Relaxed surfaces of Tc3N (P6322)

Miller indices refer to the conventional cell with roughly a = 5.0 Å, c = 4.5 Å. A slab's termination, or an adsorbate's site, needn't be the most stable one. Unless it was free, the lattice is the bulk crystal's, which may come from another functional.

A (11-21) slab (16 N and 48 Tc atoms), relaxed in RPBE:
64
Lattice="8.646 0 0 0 10.5757 0 0 0 23.2414" pbc="T T F"
N 5.786 0.804 7.323
N 1.454 6.212 7.408
N 1.393 10.491 7.497
N 2.91 3.084 8.129
N 7.164 8.358 8.185
Tc 7.256 1.649 8.344
Tc 1.401 1.676 8.329
Tc 4.402 1.725 8.293
Tc 3.055 6.84 8.339
Tc 8.54 6.81 8.312
Tc 5.644 6.903 8.405
Tc 1.506 4.584 8.549
Tc 0.02 9.792 8.642
Tc 2.887 9.879 8.639
Tc 5.858 9.889 8.568
Tc 4.374 4.583 8.676
Tc 7.115 4.588 8.689
Tc 5.679 2.696 10.325
Tc 0.009 2.758 10.314
Tc 2.947 2.795 10.277
Tc 4.302 8.033 10.336
Tc 7.26 8.031 10.309
Tc 1.308 7.995 10.372
N 2.835 9.396 10.547
Tc 1.433 0.326 10.627
Tc 7.192 0.349 10.561
Tc 4.393 0.369 10.634
N 7.179 4.128 10.579
Tc 0.074 5.618 10.636
Tc 2.875 5.628 10.551
Tc 5.735 5.602 10.665
N 1.491 2.201 11.604
N 5.814 7.498 11.638
Tc 1.412 4.097 12.576
Tc 4.397 4.08 12.605
Tc 0.07 9.329 12.608
Tc 5.756 9.372 12.615
N 7.158 0.303 12.694
Tc 7.198 4.071 12.691
N 2.856 5.57 12.662
Tc 2.869 9.35 12.68
Tc 2.937 1.668 12.933
Tc 5.631 1.704 12.869
Tc 8.625 1.666 12.906
Tc 4.332 6.941 12.927
Tc 1.356 7.003 12.917
Tc 7.27 6.904 12.964
Tc 0.051 5.116 14.566
Tc 2.792 5.111 14.552
Tc 7.21 10.396 14.603
Tc 4.343 10.482 14.599
Tc 5.829 5.115 14.693
Tc 1.535 10.386 14.673
Tc 1.321 2.796 14.836
Tc 4.217 2.889 14.93
Tc 7.378 2.859 14.902
Tc 0.079 7.974 14.949
Tc 2.933 8.05 14.898
Tc 5.724 8.022 14.912
N 2.841 1.34 15.057
N 7.233 6.615 15.112
N 5.716 9.784 15.744
N 5.777 3.486 15.833
N 1.463 8.895 15.918

A (11-21) slab with N added as an adsorbate (17 N and 48 Tc atoms), relaxed in RPBE with the first 39 atoms held:
65
Lattice="8.646 0 0 0 10.5757 0 0 0 23.2414" pbc="T T F"
N 5.786 0.804 6.073
N 1.454 6.212 6.158
N 1.393 10.491 6.247
N 2.91 3.084 6.879
N 7.164 8.358 6.935
Tc 4.402 1.725 7.043
Tc 7.256 1.649 7.094
Tc 1.401 1.676 7.079
Tc 3.055 6.84 7.089
Tc 8.54 6.81 7.062
Tc 5.644 6.903 7.155
Tc 1.506 4.584 7.299
Tc 5.858 9.889 7.318
Tc 4.374 4.583 7.426
Tc 7.115 4.588 7.439
Tc 0.02 9.792 7.392
Tc 2.887 9.879 7.389
Tc 2.947 2.795 9.027
Tc 5.679 2.696 9.075
Tc 0.009 2.758 9.064
Tc 1.308 7.995 9.122
Tc 4.302 8.033 9.086
Tc 7.26 8.031 9.059
Tc 7.192 0.349 9.311
N 7.179 4.128 9.329
Tc 2.875 5.628 9.301
N 2.835 9.396 9.297
Tc 1.433 0.326 9.377
Tc 4.393 0.369 9.384
Tc 0.074 5.618 9.386
Tc 5.735 5.602 9.415
N 1.491 2.201 10.354
N 5.814 7.498 10.388
Tc 1.412 4.097 11.326
Tc 4.397 4.08 11.355
Tc 7.198 4.071 11.441
Tc 0.07 9.329 11.358
Tc 2.869 9.35 11.43
Tc 5.756 9.372 11.365
N 7.18 0.289 11.425
N 2.861 5.57 11.421
Tc -0.001 1.656 11.65
Tc 2.951 1.695 11.651
Tc 5.684 1.725 11.661
Tc 4.33 6.947 11.679
Tc 1.349 7.003 11.674
Tc 7.262 6.968 11.686
Tc 2.867 5.142 13.343
Tc 7.19 10.433 13.348
Tc 4.352 10.475 13.346
Tc 5.836 5.115 13.414
Tc 0.039 5.194 13.354
Tc 1.508 10.407 13.397
Tc 1.402 2.727 13.642
Tc 4.397 2.743 13.668
Tc 7.257 2.768 13.658
Tc 0.068 8.025 13.682
Tc 5.729 8.017 13.665
Tc 2.924 8.057 13.663
N 2.906 1.343 13.825
N 7.233 6.62 13.868
N 1.393 4.457 14.498
N 5.711 9.763 14.5
N 5.812 3.623 14.665
N 1.476 8.934 14.658

A (11-21) slab with N added as an adsorbate (17 N and 48 Tc atoms), relaxed in RPBE with the first 39 atoms held:
65
Lattice="8.646 0 0 0 10.5757 0 0 0 23.2414" pbc="T T F"
N 5.786 0.804 6.073
N 1.454 6.212 6.158
N 1.393 10.491 6.247
N 2.91 3.084 6.879
N 7.164 8.358 6.935
Tc 4.402 1.725 7.043
Tc 7.256 1.649 7.094
Tc 1.401 1.676 7.079
Tc 3.055 6.84 7.089
Tc 8.54 6.81 7.062
Tc 5.644 6.903 7.155
Tc 1.506 4.584 7.299
Tc 5.858 9.889 7.318
Tc 4.374 4.583 7.426
Tc 7.115 4.588 7.439
Tc 0.02 9.792 7.392
Tc 2.887 9.879 7.389
Tc 2.947 2.795 9.027
Tc 5.679 2.696 9.075
Tc 0.009 2.758 9.064
Tc 1.308 7.995 9.122
Tc 4.302 8.033 9.086
Tc 7.26 8.031 9.059
Tc 7.192 0.349 9.311
N 7.179 4.128 9.329
Tc 2.875 5.628 9.301
N 2.835 9.396 9.297
Tc 1.433 0.326 9.377
Tc 4.393 0.369 9.384
Tc 0.074 5.618 9.386
Tc 5.735 5.602 9.415
N 1.491 2.201 10.354
N 5.814 7.498 10.388
Tc 1.412 4.097 11.326
Tc 4.397 4.08 11.355
Tc 7.198 4.071 11.441
Tc 0.07 9.329 11.358
Tc 2.869 9.35 11.43
Tc 5.756 9.372 11.365
N 7.157 0.291 11.432
N 2.845 5.553 11.426
Tc 5.639 1.687 11.629
Tc 4.263 6.979 11.621
Tc 2.933 1.668 11.664
Tc 8.621 1.669 11.674
Tc 7.249 6.905 11.741
Tc 1.329 6.996 11.664
Tc 0.053 5.11 13.337
Tc 2.989 5.19 13.348
Tc 7.186 10.399 13.349
Tc 4.366 10.474 13.348
Tc 1.475 10.468 13.39
Tc 5.86 5.065 13.458
Tc 1.385 2.836 13.579
Tc 4.306 2.824 13.66
Tc 7.421 2.881 13.664
Tc 5.661 7.916 13.72
Tc 0.055 7.99 13.675
Tc 2.782 7.952 13.715
N 2.899 1.323 13.784
N 7.287 6.604 13.878
N 4.104 6.645 14.265
N 5.723 9.715 14.483
N 5.807 3.408 14.64
N 1.422 9.044 14.64

A (11-21) slab with N added as an adsorbate (17 N and 48 Tc atoms), relaxed in RPBE with the first 39 atoms held:
65
Lattice="8.646 0 0 0 10.5757 0 0 0 23.2414" pbc="T T F"
N 5.786 0.804 6.073
N 1.454 6.212 6.158
N 1.393 10.491 6.247
N 2.91 3.084 6.879
N 7.164 8.358 6.935
Tc 4.402 1.725 7.043
Tc 7.256 1.649 7.094
Tc 1.401 1.676 7.079
Tc 3.055 6.84 7.089
Tc 8.54 6.81 7.062
Tc 5.644 6.903 7.155
Tc 1.506 4.584 7.299
Tc 5.858 9.889 7.318
Tc 4.374 4.583 7.426
Tc 7.115 4.588 7.439
Tc 0.02 9.792 7.392
Tc 2.887 9.879 7.389
Tc 2.947 2.795 9.027
Tc 5.679 2.696 9.075
Tc 0.009 2.758 9.064
Tc 1.308 7.995 9.122
Tc 4.302 8.033 9.086
Tc 7.26 8.031 9.059
Tc 7.192 0.349 9.311
N 7.179 4.128 9.329
Tc 2.875 5.628 9.301
N 2.835 9.396 9.297
Tc 1.433 0.326 9.377
Tc 4.393 0.369 9.384
Tc 0.074 5.618 9.386
Tc 5.735 5.602 9.415
N 1.491 2.201 10.354
N 5.814 7.498 10.388
Tc 1.412 4.097 11.326
Tc 4.397 4.08 11.355
Tc 7.198 4.071 11.441
Tc 0.07 9.329 11.358
Tc 2.869 9.35 11.43
Tc 5.756 9.372 11.365
N 7.177 0.306 11.421
N 2.857 5.54 11.405
Tc 2.957 1.646 11.63
Tc 5.66 1.702 11.637
Tc 1.365 6.986 11.65
Tc 8.631 1.678 11.674
Tc 7.283 6.938 11.704
Tc 4.309 6.967 11.666
Tc 2.874 5.196 13.304
Tc 1.472 10.436 13.343
Tc 7.21 10.429 13.341
Tc 4.388 10.501 13.346
Tc 0.045 5.15 13.389
Tc 5.755 5.175 13.41
Tc 1.386 2.65 13.682
Tc 4.319 2.804 13.656
Tc 7.23 2.899 13.747
Tc 2.963 7.829 13.703
Tc 0.097 7.988 13.664
Tc 5.762 8.016 13.668
N 2.919 1.339 13.858
N 7.256 6.619 13.879
N 1.619 8.945 14.534
N 5.741 9.777 14.495
N 0.153 3.709 14.691
N 5.686 3.682 14.677
